Relaxed structures from a DFT study of Ir(111) under a methylated silica monolayer that faces it with 2 metal-bound oxygens and 2 hydroxyl groups per Si8O12 cell

They can include metastable forms and reference structures, such as a clean host or a free molecule. Learned potentials proposed many of the starting structures, and made any amorphous part.

A slab (C4H14Ir52O16Si8), relaxed in r2SCAN+rVV10 with the first 26 atoms held:
94
Lattice="9.4881 2.3477 0 -6.7772 7.0431 0 0 0 30" pbc="T T F"
Ir 0 0 7.5
Ir -1.355 2.348 7.5
Ir 1.355 2.348 7.5
Ir 4.066 2.348 7.5
Ir 6.777 2.348 7.5
Ir -2.711 4.695 7.5
Ir 0 4.695 7.5
Ir 2.711 4.695 7.5
Ir 5.422 4.695 7.5
Ir -4.066 7.043 7.5
Ir -1.355 7.043 7.5
Ir 1.355 7.043 7.5
Ir 4.066 7.043 7.5
Ir 0 1.565 9.713
Ir 2.711 1.565 9.713
Ir 5.422 1.565 9.713
Ir -1.355 3.913 9.713
Ir 1.355 3.913 9.713
Ir 4.066 3.913 9.713
Ir 6.777 3.913 9.713
Ir -5.422 6.261 9.713
Ir -2.711 6.261 9.713
Ir 0 6.261 9.713
Ir 2.711 6.261 9.713
Ir 5.422 6.261 9.713
Ir 1.355 8.608 9.713
Ir 1.356 0.789 11.892
Ir -2.707 3.144 11.904
Ir 0.004 3.143 11.937
Ir 2.695 3.124 11.921
Ir 5.41 3.127 11.9
Ir 8.133 3.136 11.874
Ir -4.052 5.474 11.898
Ir -1.354 5.474 11.916
Ir 1.351 5.473 11.893
Ir 4.067 5.473 11.877
Ir -2.712 7.837 11.898
Ir 0 7.825 11.88
Ir 2.716 7.822 11.868
Ir 2.728 4.732 14.046
Ir -4.068 7.022 14.033
Ir -1.348 7.071 14.043
Ir 2.691 9.361 14.047
Ir -1.381 2.309 14.055
Ir 1.315 2.305 14.108
Ir 6.786 2.345 14.064
Ir 4.081 2.351 14.104
Ir -2.724 4.687 14.129
Ir 0.035 4.718 14.108
Ir 5.414 4.695 14.054
Ir 4.056 7.037 14.062
Ir 1.363 7.063 14.056
O 1.324 2.088 16.177
O 3.781 2.457 16.234
O -2.513 4.784 16.198
H 2.752 2.313 16.317
O -0.041 4.93 16.282
H -1.082 4.86 16.387
O 4.415 7.226 17.06
O 1.728 6.825 17.151
Si 0.353 1.471 17.306
O -1.172 2.059 17.28
O 2.834 9.257 17.288
Si -3.533 4.505 17.407
O 6.122 2.771 17.534
Si 0.835 5.521 17.542
Si 4.642 2.135 17.586
O -1.972 7.586 17.748
Si 3.003 7.704 17.718
O 5.913 5.308 17.876
Si 6.934 4.077 18.093
O 1.854 4.412 18.119
O 1.118 1.904 18.696
O -2.952 5.349 18.685
O -0.279 5.828 18.688
O 3.709 2.69 18.801
Si -1.776 6.454 18.896
Si 2.15 3.122 19.067
C 3.067 7.521 19.555
H 3.387 6.508 19.816
C 7.318 3.828 19.881
H 7.999 2.988 20.031
H 2.09 7.69 20.012
H 3.782 8.222 19.991
H -1.693 2.371 20.297
H 6.403 3.635 20.446
C -1.891 7.127 20.605
C 1.953 3.544 20.845
H -2.885 7.536 20.793
H -1.163 7.926 20.763
H 0.953 3.942 21.029
H 2.679 4.298 21.153
H -1.699 6.344 21.34
H 2.089 2.665 21.478

A slab (C4H14Ir52O16Si8), relaxed in r2SCAN+rVV10 with the first 26 atoms held:
94
Lattice="9.4881 2.3477 0 -6.7772 7.0431 0 0 0 30" pbc="T T F"
Ir 0 0 7.5
Ir -1.355 2.348 7.5
Ir 1.355 2.348 7.5
Ir 4.066 2.348 7.5
Ir 6.777 2.348 7.5
Ir -2.711 4.695 7.5
Ir 0 4.695 7.5
Ir 2.711 4.695 7.5
Ir 5.422 4.695 7.5
Ir -4.066 7.043 7.5
Ir -1.355 7.043 7.5
Ir 1.355 7.043 7.5
Ir 4.066 7.043 7.5
Ir 0 1.565 9.713
Ir 2.711 1.565 9.713
Ir 5.422 1.565 9.713
Ir -1.355 3.913 9.713
Ir 1.355 3.913 9.713
Ir 4.066 3.913 9.713
Ir 6.777 3.913 9.713
Ir -5.422 6.261 9.713
Ir -2.711 6.261 9.713
Ir 0 6.261 9.713
Ir 2.711 6.261 9.713
Ir 5.422 6.261 9.713
Ir 1.355 8.608 9.713
Ir 1.364 0.78 11.914
Ir -2.709 3.135 11.89
Ir -0.002 3.143 11.908
Ir 2.709 3.134 11.878
Ir 5.425 3.128 11.867
Ir 8.148 3.127 11.9
Ir -4.065 5.491 11.917
Ir -1.366 5.467 11.938
Ir 1.339 5.474 11.908
Ir 4.064 5.48 11.873
Ir -2.713 7.821 11.89
Ir -0.003 7.82 11.877
Ir 2.711 7.836 11.894
Ir 1.366 2.364 14.041
Ir 4.036 7.014 14.036
Ir -1.364 2.324 14.05
Ir 6.768 2.349 14.063
Ir 4.08 2.371 14.053
Ir -2.735 4.657 14.097
Ir 0.009 4.689 14.117
Ir 2.728 4.694 14.065
Ir 5.407 4.671 14.05
Ir -4.031 7.075 14.109
Ir -1.333 7.082 14.051
Ir 1.353 7.057 14.054
Ir 2.695 9.382 14.117
O -0.134 4.722 16.101
O 0.297 0.103 16.338
O -3.136 4.644 16.259
O -3.91 7.107 16.253
H -3.485 5.585 16.364
H -5.471 7.2 16.365
O 2.387 4.605 17.039
O 4.963 4.852 17.21
O -1.469 7.308 17.349
O 3.805 2.397 17.384
Si 0.792 4.547 17.369
Si -3.007 7.824 17.404
Si -3.361 3.587 17.501
O 1.057 8.123 17.485
O -2.016 2.762 17.75
Si 3.698 3.98 17.769
Si 2.397 8.961 17.765
O 0.557 3.133 18.16
Si -0.111 7.268 18.251
O 0.408 5.739 18.427
O 3.551 8.071 18.472
O -0.595 0.817 18.755
Si -0.783 2.431 18.751
O -3.667 4.536 18.785
O -3.708 7.243 18.776
Si -4.494 5.876 19.224
C 3.589 4.164 19.603
H 6.067 2.004 19.827
H 3.342 5.197 19.858
C -0.421 7.997 19.918
H 2.808 3.516 20.006
H 4.531 3.909 20.095
H -1.225 7.471 20.437
C -1.124 3 20.468
H -1.223 4.087 20.488
H 0.477 7.951 20.537
H -2.046 2.566 20.86
C -4.698 5.901 21.049
H -0.306 2.723 21.137
H -5.278 6.774 21.354
H 4.268 7.354 21.395
H -3.73 5.944 21.551

A slab (C4H14Ir52O16Si8), relaxed in r2SCAN+rVV10 with the first 26 atoms held:
94
Lattice="9.4881 2.3477 0 -6.7772 7.0431 0 0 0 30" pbc="T T F"
Ir 0 0 7.5
Ir -1.355 2.348 7.5
Ir 1.355 2.348 7.5
Ir 4.066 2.348 7.5
Ir 6.777 2.348 7.5
Ir -2.711 4.695 7.5
Ir 0 4.695 7.5
Ir 2.711 4.695 7.5
Ir 5.422 4.695 7.5
Ir -4.066 7.043 7.5
Ir -1.355 7.043 7.5
Ir 1.355 7.043 7.5
Ir 4.066 7.043 7.5
Ir 0 1.565 9.713
Ir 2.711 1.565 9.713
Ir 5.422 1.565 9.713
Ir -1.355 3.913 9.713
Ir 1.355 3.913 9.713
Ir 4.066 3.913 9.713
Ir 6.777 3.913 9.713
Ir -5.422 6.261 9.713
Ir -2.711 6.261 9.713
Ir 0 6.261 9.713
Ir 2.711 6.261 9.713
Ir 5.422 6.261 9.713
Ir 1.355 8.608 9.713
Ir 1.355 0.794 11.901
Ir -2.713 3.138 11.916
Ir 0.005 3.124 11.896
Ir 2.697 3.122 11.911
Ir 5.419 3.139 11.896
Ir 8.131 3.13 11.881
Ir -4.06 5.47 11.901
Ir -1.363 5.472 11.902
Ir 1.355 5.477 11.888
Ir 4.075 5.469 11.906
Ir -2.717 7.826 11.875
Ir 0.004 7.82 11.891
Ir 2.71 7.821 11.888
Ir -1.345 2.327 14.042
Ir -0.001 4.701 14.042
Ir 4.049 7.054 14.047
Ir 4.074 2.329 14.055
Ir 6.78 2.345 14.053
Ir 1.343 2.354 14.139
Ir -2.707 4.731 14.122
Ir 2.707 4.698 14.051
Ir 5.409 4.671 14.109
Ir 1.367 7.048 14.098
Ir -4.064 7.051 14.052
Ir -1.364 7.058 14.054
Ir 2.7 9.384 14.052
O 1.271 2.22 16.133
O -2.744 4.634 16.198
O 5.596 4.805 16.258
O 1.264 6.88 16.337
H 6.095 5.726 16.355
H 0.387 6.461 16.433
O 5.85 2.339 17.326
O -1.404 6.748 17.299
Si -2.618 5.647 17.436
Si 0.706 2.567 17.561
Si 5.373 3.866 17.578
O 2.899 8.594 17.591
O -0.919 2.634 17.707
O -3.961 6.506 17.692
Si 1.902 7.354 17.788
O 3.821 3.796 17.991
O 1.215 4.007 18.156
Si -0.94 8.023 18.235
O 2.722 6.148 18.467
Si -5.337 6.848 18.473
O 1.251 1.412 18.594
O -2.308 4.7 18.731
O 0.605 7.727 18.688
Si 2.613 4.55 18.767
O 6.21 4.574 18.772
Si -1.911 3.122 18.905
H 3.777 1.43 19.483
C -1.976 8.201 19.743
C -5.311 6.135 20.175
H 4.483 7.436 20.156
H -1.991 7.265 20.307
H 5.209 1.94 20.387
C -1.193 2.871 20.579
C 2.723 4.272 20.584
H 3.193 8.543 20.647
H -0.941 1.82 20.738
H -0.281 3.457 20.699
H 2.558 3.22 20.827
H -4.605 6.686 20.8
H 3.708 4.559 20.959
H 1.975 4.867 21.111
H -1.9 3.177 21.354

A slab (C4H14Ir52O16Si8), relaxed in r2SCAN+rVV10 with the first 26 atoms held:
94
Lattice="9.4881 2.3477 0 -6.7772 7.0431 0 0 0 30" pbc="T T F"
Ir 0 0 7.5
Ir -1.355 2.348 7.5
Ir 1.355 2.348 7.5
Ir 4.066 2.348 7.5
Ir 6.777 2.348 7.5
Ir -2.711 4.695 7.5
Ir 0 4.695 7.5
Ir 2.711 4.695 7.5
Ir 5.422 4.695 7.5
Ir -4.066 7.043 7.5
Ir -1.355 7.043 7.5
Ir 1.355 7.043 7.5
Ir 4.066 7.043 7.5
Ir 0 1.565 9.713
Ir 2.711 1.565 9.713
Ir 5.422 1.565 9.713
Ir -1.355 3.913 9.713
Ir 1.355 3.913 9.713
Ir 4.066 3.913 9.713
Ir 6.777 3.913 9.713
Ir -5.422 6.261 9.713
Ir -2.711 6.261 9.713
Ir 0 6.261 9.713
Ir 2.711 6.261 9.713
Ir 5.422 6.261 9.713
Ir 1.355 8.608 9.713
Ir 1.354 0.813 11.92
Ir -2.721 3.129 11.889
Ir 0.001 3.133 11.878
Ir 2.714 3.13 11.866
Ir 5.422 3.137 11.888
Ir 8.134 3.131 11.883
Ir -4.074 5.479 11.878
Ir -1.352 5.488 11.897
Ir 1.356 5.488 11.909
Ir 4.039 5.468 11.937
Ir -2.704 7.822 11.894
Ir -0.003 7.824 11.918
Ir 2.699 7.828 11.9
Ir 4.095 2.337 14.025
Ir -0.049 4.683 14.027
Ir 0.002 0.019 14.064
Ir -1.356 2.343 14.065
Ir 1.374 2.343 14.107
Ir 6.785 2.378 14.05
Ir -2.724 4.693 14.054
Ir 2.725 4.672 14.092
Ir 5.443 4.691 14.099
Ir -4.081 7.025 14.063
Ir -1.385 7.03 14.111
Ir 1.378 7.056 14.101
Ir 4.078 7.062 14.059
O 1.976 3.488 15.844
O -1.264 7.058 16.192
O 1.179 7.063 16.247
H 0.122 7.042 16.346
O 5.277 4.863 16.401
H 4.854 5.738 16.415
O -3.838 7.212 17.046
O 3.016 8.844 17.12
Si 1.407 3.374 17.343
Si -2.312 6.748 17.365
Si 2.058 7.603 17.509
O 0.036 4.226 17.553
O 1.048 1.855 17.749
O 6.043 2.767 17.8
Si 5.946 4.369 17.823
O -2.414 5.173 17.756
Si -5.269 7.357 17.828
O 3.05 6.447 18.046
O -2.067 2.617 18.067
Si -1.376 4.068 18.342
O 2.528 3.889 18.406
O -1.703 7.52 18.68
O 0.962 7.964 18.653
Si 6.258 1.574 18.895
O 4.926 4.881 18.984
Si 3.314 5.166 19.012
H -4.67 5.801 19.633
C -5.064 6.82 19.585
H -6.015 6.847 20.122
H -4.358 7.476 20.099
C -1.117 4.286 20.156
H -0.75 5.291 20.372
H -0.389 3.566 20.537
C 6.185 2.195 20.626
H -2.054 4.144 20.699
C 2.799 5.513 20.742
H 6.921 2.985 20.791
H 1.745 5.799 20.772
H 5.198 2.601 20.852
H 3.383 6.332 21.165
H -0.384 8.431 21.331
H 2.93 4.636 21.378

A slab (C4H14Ir52O16Si8), relaxed in r2SCAN+rVV10 with the first 26 atoms held:
94
Lattice="9.4881 2.3477 0 -6.7772 7.0431 0 0 0 30" pbc="T T F"
Ir 0 0 7.5
Ir -1.355 2.348 7.5
Ir 1.355 2.348 7.5
Ir 4.066 2.348 7.5
Ir 6.777 2.348 7.5
Ir -2.711 4.695 7.5
Ir 0 4.695 7.5
Ir 2.711 4.695 7.5
Ir 5.422 4.695 7.5
Ir -4.066 7.043 7.5
Ir -1.355 7.043 7.5
Ir 1.355 7.043 7.5
Ir 4.066 7.043 7.5
Ir 0 1.565 9.713
Ir 2.711 1.565 9.713
Ir 5.422 1.565 9.713
Ir -1.355 3.913 9.713
Ir 1.355 3.913 9.713
Ir 4.066 3.913 9.713
Ir 6.777 3.913 9.713
Ir -5.422 6.261 9.713
Ir -2.711 6.261 9.713
Ir 0 6.261 9.713
Ir 2.711 6.261 9.713
Ir 5.422 6.261 9.713
Ir 1.355 8.608 9.713
Ir 1.356 0.785 11.876
Ir -2.709 3.131 11.894
Ir -0.008 3.127 11.904
Ir 2.712 3.136 11.9
Ir 5.419 3.13 11.876
Ir 8.132 3.128 11.881
Ir -4.073 5.472 11.907
Ir -1.356 5.489 11.906
Ir 1.365 5.471 11.909
Ir 4.059 5.479 11.92
Ir -2.698 7.816 11.905
Ir -0.007 7.815 11.892
Ir 2.713 7.816 11.887
Ir 0.007 0.011 14.045
Ir 6.77 2.35 14.045
Ir 5.44 4.679 14.046
Ir 1.346 7.06 14.039
Ir 1.359 2.331 14.061
Ir -1.363 2.358 14.093
Ir 4.077 2.351 14.054
Ir -2.718 4.691 14.054
Ir -0.004 4.689 14.05
Ir 2.701 4.667 14.128
Ir -1.345 7.048 14.141
Ir -4.077 7.057 14.054
Ir 4.066 7.08 14.11
O -1.33 6.964 16.141
O 2.761 4.78 16.205
O 3.813 6.993 16.246
O -1.425 1.998 16.299
H 8.158 3.375 16.269
H 3.352 6.046 16.351
O 1.538 2.597 17.273
Si 2.66 3.766 17.449
O -6.031 7.092 17.388
Si -0.598 7.286 17.503
Si 4.031 7.928 17.571
O 0.884 6.637 17.683
O 6.388 1.83 17.84
Si -1.762 2.564 17.816
O 4.062 3.02 17.753
O -1.735 4.166 17.807
O -3.894 5.7 17.905
Si 0.919 1.441 18.247
O 6.272 4.411 18.292
Si 5.483 2.993 18.522
O -0.58 1.919 18.721
Si -2.505 5.342 18.656
O -1.555 6.657 18.688
O 2.293 4.679 18.756
O 3.243 7.163 18.762
Si 1.885 6.252 18.907
H 2.96 0.919 19.496
C 1.937 1.189 19.759
H 1.965 2.108 20.348
C 5.279 2.749 20.337
H 1.515 0.396 20.381
H -3.589 3.992 20.389
C -2.838 4.785 20.381
H 4.935 1.74 20.568
C 1.169 6.542 20.575
H 4.555 3.461 20.741
H 0.294 5.913 20.744
H 0.858 7.583 20.686
H 6.232 2.91 20.846
H -1.933 4.4 20.857
H -3.212 5.612 20.988
H 1.907 6.323 21.349
